Relaxed structures from a DFT study of the etch step (*Si)2(*SiH)Ge(OH) + H2O(g) → (*Si)2Ge(OH)2 + *SiH2 (H2O breaking the Ge-Si dimer bond) on Si0.5Ge0.5(100)-(2×1), with one H on each dimer atom

They can include metastable forms, forms that only their symmetry keeps from distorting, and reference structures, such as a clean host or a free molecule. Many lattices were held, and may come from another functional. Learned potentials proposed many of the starting structures, and made any amorphous part.

A slab (28 Ge, 26 H, 2 O and 28 Si atoms), relaxed in r2SCAN+rVV10 with the first 32 atoms held:
84
Lattice="11.0667 0 0 0 11.0667 0 0 0 25" pbc="T T F"
H 3.598 0.842 6.015
H 9.121 0.841 6.005
H 4.704 1.916 6.021
H 10.257 1.954 6.036
H 0.807 3.582 6.037
H 6.372 3.599 6.016
H 1.93 4.685 6.029
H 7.483 4.721 6.046
H 9.133 6.326 6.044
H 3.584 6.371 6
H 4.724 7.489 6.036
H 10.237 7.505 6.044
H 0.831 9.102 6.049
H 6.342 9.119 6.042
H 1.928 10.234 6.016
H 7.467 10.225 6.018
Ge 2.767 0 6.959
Ge 8.3 0 6.959
Si 0 2.767 6.959
Ge 5.533 2.767 6.959
Ge 2.767 5.533 6.959
Si 8.3 5.533 6.959
Si 0 8.3 6.959
Si 5.533 8.3 6.959
Si 1.383 1.383 8.343
Ge 6.917 1.383 8.343
Si 4.15 4.15 8.343
Ge 9.683 4.15 8.343
Si 1.383 6.917 8.343
Si 6.917 6.917 8.343
Ge 4.15 9.683 8.343
Ge 9.683 9.683 8.343
Si 2.724 2.807 9.674
Si 0.056 5.511 9.706
Ge 5.534 5.534 9.728
Ge 2.749 8.281 9.745
Si 8.257 8.3 9.69
Si 5.55 11.047 9.719
Ge 11.063 0.045 9.766
Ge 8.331 2.744 9.791
Ge 4.117 1.386 10.993
Ge 9.669 6.899 10.992
Si 1.368 4.122 11.138
Si 6.931 4.161 11.072
Si 1.393 9.701 11.068
Si 9.711 1.397 11.235
Ge 4.156 6.919 11.224
Ge 6.911 9.668 11.176
Ge 5.545 2.763 12.385
Si 8.285 5.537 12.364
Ge 11.044 8.329 12.384
Si 2.769 11.052 12.364
Si 0.038 2.755 12.582
Ge 2.73 5.487 12.623
Si 5.529 8.311 12.64
Ge 8.337 0 12.653
Si 1.461 1.284 13.827
Si 6.967 6.829 13.831
Si 4.086 9.779 13.845
Ge 9.635 4.223 13.863
Ge 1.292 6.981 13.939
Si 9.783 9.639 13.94
Ge 6.831 1.426 13.971
Ge 4.225 4.071 13.957
Si 4.994 0.446 15.139
Si 6.068 5.074 15.121
Si 10.541 6.026 15.148
Ge 8.808 7.765 15.071
Ge 2.279 8.869 15.137
Si 0.53 10.589 15.087
Ge 3.259 2.171 15.158
Ge 7.779 3.317 15.183
O 8.262 11.044 16.409
H 5.312 0.022 16.53
H 5.73 5.511 16.511
H 0.216 11.009 16.486
H 2.815 2.519 16.597
H 8.194 3.007 16.638
H 10.846 5.655 16.561
H 2.683 8.532 16.591
O 8.315 8.315 16.749
H 8.206 10.105 16.682
H 9.024 0.325 16.883
H 7.646 7.738 17.132

A slab (28 Ge, 26 H, 2 O and 28 Si atoms), relaxed in r2SCAN+rVV10 with the first 32 atoms held:
84
Lattice="11.0667 0 0 0 11.0667 0 0 0 25" pbc="T T F"
H 3.598 0.842 6.015
H 9.121 0.841 6.005
H 4.704 1.916 6.021
H 10.257 1.954 6.036
H 0.807 3.582 6.037
H 6.372 3.599 6.016
H 1.93 4.685 6.029
H 7.483 4.721 6.046
H 9.133 6.326 6.044
H 3.584 6.371 6
H 4.724 7.489 6.036
H 10.237 7.505 6.044
H 0.831 9.102 6.049
H 6.342 9.119 6.042
H 1.928 10.234 6.016
H 7.467 10.225 6.018
Ge 2.767 0 6.959
Ge 8.3 0 6.959
Si 0 2.767 6.959
Ge 5.533 2.767 6.959
Ge 2.767 5.533 6.959
Si 8.3 5.533 6.959
Si 0 8.3 6.959
Si 5.533 8.3 6.959
Si 1.383 1.383 8.343
Ge 6.917 1.383 8.343
Si 4.15 4.15 8.343
Ge 9.683 4.15 8.343
Si 1.383 6.917 8.343
Si 6.917 6.917 8.343
Ge 4.15 9.683 8.343
Ge 9.683 9.683 8.343
Si 2.723 2.809 9.675
Si 0.055 5.513 9.707
Ge 5.529 5.537 9.727
Ge 2.748 8.281 9.745
Si 8.259 8.3 9.689
Si 5.55 11.047 9.718
Ge 11.065 0.044 9.765
Ge 8.332 2.743 9.791
Ge 4.115 1.383 10.989
Ge 9.668 6.902 10.996
Si 1.368 4.127 11.141
Si 6.932 4.166 11.065
Si 1.393 9.702 11.07
Si 9.717 1.4 11.233
Ge 4.15 6.919 11.226
Ge 6.908 9.665 11.173
Ge 5.533 2.776 12.371
Si 8.278 5.542 12.363
Ge 11.055 8.321 12.392
Si 2.767 11.055 12.365
Si 0.041 2.758 12.581
Ge 2.723 5.494 12.633
Si 5.524 8.31 12.639
Ge 8.344 11.062 12.642
Si 1.453 1.278 13.827
Si 6.957 6.829 13.835
Si 4.073 9.77 13.845
Ge 6.83 1.439 13.94
Ge 9.638 4.233 13.854
Si 9.792 9.634 13.938
Ge 4.223 4.074 13.96
Ge 1.297 6.992 13.972
Si 4.994 0.448 15.111
Si 6.062 5.074 15.128
Ge 8.803 7.754 15.076
Si 0.515 10.607 15.115
Ge 3.254 2.171 15.153
Ge 7.78 3.326 15.168
Si 10.534 6.029 15.158
Ge 2.268 8.891 15.17
H 0.167 0.009 16.483
H 5.351 0.028 16.5
H 5.72 5.495 16.518
H 2.83 2.507 16.601
H 8.191 2.983 16.619
H 10.815 5.605 16.559
H 2.722 8.555 16.605
O 8.36 8.104 16.82
H 7.656 8.759 16.883
H 10.039 8.359 17.488
O 11.014 8.419 17.466
H 0.256 7.712 18.04

A slab (28 Ge, 26 H, 2 O and 28 Si atoms), relaxed in r2SCAN+rVV10 with the first 32 atoms held:
84
Lattice="11.0667 0 0 0 11.0667 0 0 0 25" pbc="T T F"
H 3.598 0.842 6.015
H 9.121 0.841 6.005
H 4.704 1.916 6.021
H 10.257 1.954 6.036
H 0.807 3.582 6.037
H 6.372 3.599 6.016
H 1.93 4.685 6.029
H 7.483 4.721 6.046
H 9.133 6.326 6.044
H 3.584 6.371 6
H 4.724 7.489 6.036
H 10.237 7.505 6.044
H 0.831 9.102 6.049
H 6.342 9.119 6.042
H 1.928 10.234 6.016
H 7.467 10.225 6.018
Ge 2.767 0 6.959
Ge 8.3 0 6.959
Si 0 2.767 6.959
Ge 5.533 2.767 6.959
Ge 2.767 5.533 6.959
Si 8.3 5.533 6.959
Si 0 8.3 6.959
Si 5.533 8.3 6.959
Si 1.383 1.383 8.343
Ge 6.917 1.383 8.343
Si 4.15 4.15 8.343
Ge 9.683 4.15 8.343
Si 1.383 6.917 8.343
Si 6.917 6.917 8.343
Ge 4.15 9.683 8.343
Ge 9.683 9.683 8.343
Si 2.724 2.806 9.675
Si 0.054 5.511 9.706
Ge 5.533 5.536 9.729
Ge 2.75 8.281 9.745
Si 8.256 8.3 9.691
Si 5.551 11.045 9.718
Ge 11.064 0.046 9.766
Ge 8.331 2.746 9.793
Ge 4.118 1.382 10.992
Ge 9.665 6.898 10.994
Si 1.366 4.123 11.137
Si 6.937 4.17 11.074
Si 1.395 9.703 11.068
Si 9.715 1.403 11.235
Ge 4.158 6.923 11.227
Ge 6.905 9.664 11.177
Ge 5.539 2.772 12.375
Si 8.279 5.549 12.378
Ge 11.049 8.324 12.379
Si 2.769 11.053 12.368
Si 0.04 2.759 12.588
Ge 2.726 5.492 12.619
Ge 8.343 11.063 12.642
Si 5.531 8.306 12.652
Si 1.459 1.283 13.831
Ge 9.64 4.236 13.87
Si 6.982 6.849 13.86
Ge 1.29 6.983 13.943
Si 9.786 9.628 13.929
Si 4.08 9.774 13.851
Ge 6.826 1.428 13.95
Ge 4.218 4.07 13.952
Si 4.993 0.446 15.133
Si 6.057 5.078 15.107
Ge 8.805 7.805 15.139
Ge 2.265 8.877 15.145
Si 0.512 10.599 15.093
Ge 3.259 2.173 15.158
Ge 7.774 3.322 15.169
Si 10.53 6.048 15.153
H 5.344 0.034 16.522
H 5.691 5.476 16.504
H 0.169 11.019 16.482
H 2.828 2.524 16.601
H 8.174 2.995 16.632
H 10.874 5.65 16.553
H 2.67 8.534 16.596
O 8.36 8.347 16.783
H 8.237 7.561 17.347
H 7.341 5.341 17.774
H 8.849 5.242 18.016
O 8.101 5.845 18.091

A slab (28 Ge, 26 H, 2 O and 28 Si atoms), relaxed in r2SCAN+rVV10 with the first 32 atoms held:
84
Lattice="11.0667 0 0 0 11.0667 0 0 0 25" pbc="T T F"
H 3.598 0.842 6.015
H 9.121 0.841 6.005
H 4.704 1.916 6.021
H 10.257 1.954 6.036
H 0.807 3.582 6.037
H 6.372 3.599 6.016
H 1.93 4.685 6.029
H 7.483 4.721 6.046
H 9.133 6.326 6.044
H 3.584 6.371 6
H 4.724 7.489 6.036
H 10.237 7.505 6.044
H 0.831 9.102 6.049
H 6.342 9.119 6.042
H 1.928 10.234 6.016
H 7.467 10.225 6.018
Ge 2.767 0 6.959
Ge 8.3 0 6.959
Si 0 2.767 6.959
Ge 5.533 2.767 6.959
Ge 2.767 5.533 6.959
Si 8.3 5.533 6.959
Si 0 8.3 6.959
Si 5.533 8.3 6.959
Si 1.383 1.383 8.343
Ge 6.917 1.383 8.343
Si 4.15 4.15 8.343
Ge 9.683 4.15 8.343
Si 1.383 6.917 8.343
Si 6.917 6.917 8.343
Ge 4.15 9.683 8.343
Ge 9.683 9.683 8.343
Si 2.725 2.806 9.675
Si 0.054 5.511 9.706
Ge 5.533 5.536 9.729
Ge 2.751 8.28 9.744
Si 8.257 8.3 9.691
Si 5.55 11.046 9.719
Ge 11.064 0.046 9.765
Ge 8.331 2.745 9.792
Ge 4.118 1.383 10.993
Ge 9.665 6.897 10.994
Si 1.367 4.123 11.137
Si 6.936 4.169 11.074
Si 1.395 9.702 11.067
Si 9.716 1.403 11.235
Ge 4.16 6.923 11.227
Ge 6.905 9.664 11.177
Ge 5.539 2.773 12.376
Si 8.279 5.548 12.377
Ge 11.05 8.324 12.378
Si 2.769 11.052 12.368
Si 0.041 2.758 12.586
Ge 2.729 5.491 12.617
Ge 8.343 11.061 12.641
Si 5.532 8.305 12.653
Si 1.46 1.281 13.831
Ge 6.827 1.428 13.949
Ge 9.641 4.234 13.867
Si 6.983 6.847 13.86
Ge 1.293 6.983 13.94
Si 9.787 9.628 13.927
Si 4.081 9.774 13.851
Ge 4.219 4.072 13.955
Si 4.995 0.446 15.132
Si 6.06 5.077 15.111
Si 10.533 6.047 15.148
Ge 8.807 7.802 15.136
Ge 2.266 8.876 15.144
Si 0.512 10.598 15.093
Ge 3.259 2.171 15.158
Ge 7.776 3.32 15.17
H 5.346 0.033 16.521
H 5.7 5.476 16.509
H 10.878 5.647 16.547
H 0.169 11.018 16.481
H 2.825 2.52 16.599
H 8.176 2.992 16.633
H 2.671 8.532 16.595
O 8.363 8.343 16.781
H 8.252 7.556 17.346
H 7.431 5.285 17.814
H 8.953 5.257 17.954
O 8.185 5.824 18.08

A slab (28 Ge, 26 H, 2 O and 28 Si atoms), relaxed in r2SCAN+rVV10 with the first 32 atoms held:
84
Lattice="11.0667 0 0 0 11.0667 0 0 0 25" pbc="T T F"
H 3.598 0.842 6.015
H 9.121 0.841 6.006
H 4.704 1.916 6.021
H 10.257 1.954 6.036
H 0.807 3.582 6.037
H 6.372 3.599 6.017
H 1.93 4.685 6.029
H 7.483 4.721 6.046
H 9.133 6.326 6.044
H 3.584 6.371 6
H 4.724 7.488 6.036
H 10.237 7.505 6.044
H 0.831 9.102 6.049
H 6.342 9.119 6.042
H 1.928 10.234 6.017
H 7.467 10.225 6.018
Ge 2.767 0 6.959
Ge 8.3 0 6.959
Si 0 2.767 6.959
Ge 5.533 2.767 6.959
Ge 2.767 5.533 6.959
Si 8.3 5.533 6.959
Si 0 8.3 6.959
Si 5.533 8.3 6.959
Si 1.383 1.383 8.343
Ge 6.917 1.383 8.343
Si 4.15 4.15 8.343
Ge 9.683 4.15 8.343
Si 1.383 6.917 8.343
Si 6.917 6.917 8.343
Ge 4.15 9.683 8.343
Ge 9.683 9.683 8.343
Si 2.723 2.808 9.676
Si 0.058 5.509 9.707
Ge 5.554 5.527 9.728
Ge 2.737 8.286 9.744
Si 8.253 8.304 9.692
Si 5.547 11.048 9.721
Ge 0.006 0.023 9.766
Ge 8.325 2.758 9.787
Ge 4.113 1.383 10.997
Ge 9.666 6.899 10.988
Si 1.371 4.125 11.142
Si 6.96 4.182 11.109
Si 1.377 9.674 11.11
Si 9.715 1.401 11.188
Ge 4.163 6.926 11.185
Ge 6.902 9.667 11.18
Ge 5.536 2.78 12.381
Si 8.327 5.57 12.42
Ge 11.014 8.28 12.44
Si 2.764 11.045 12.377
Si 0.024 2.733 12.548
Ge 8.34 0.037 12.61
Ge 2.749 5.521 12.593
Si 5.499 8.306 12.63
Si 1.453 1.293 13.818
Si 6.928 6.831 13.833
Ge 4.214 4.088 13.949
Ge 9.667 4.194 13.872
Si 9.786 9.696 13.91
Si 4.077 9.776 13.866
Ge 6.818 1.433 13.952
Ge 1.311 6.96 13.97
Si 4.983 0.454 15.137
Ge 3.257 2.181 15.136
Si 6.059 5.067 15.131
Ge 8.241 8.354 15.134
Si 0.521 10.616 15.101
Ge 7.781 3.315 15.175
Ge 2.263 8.877 15.16
Si 0.166 5.328 15.273
H 1.2 4.296 15.576
O 6.928 9.396 15.824
H 5.731 5.493 16.525
H 0.162 11.037 16.486
H 5.239 0.151 16.571
H 2.821 2.523 16.579
H 8.178 2.982 16.634
H 10.674 5.787 16.564
O 9.095 7.717 16.58
H 2.662 8.552 16.617
H 7.261 9.904 16.574
H 8.548 7.091 17.069
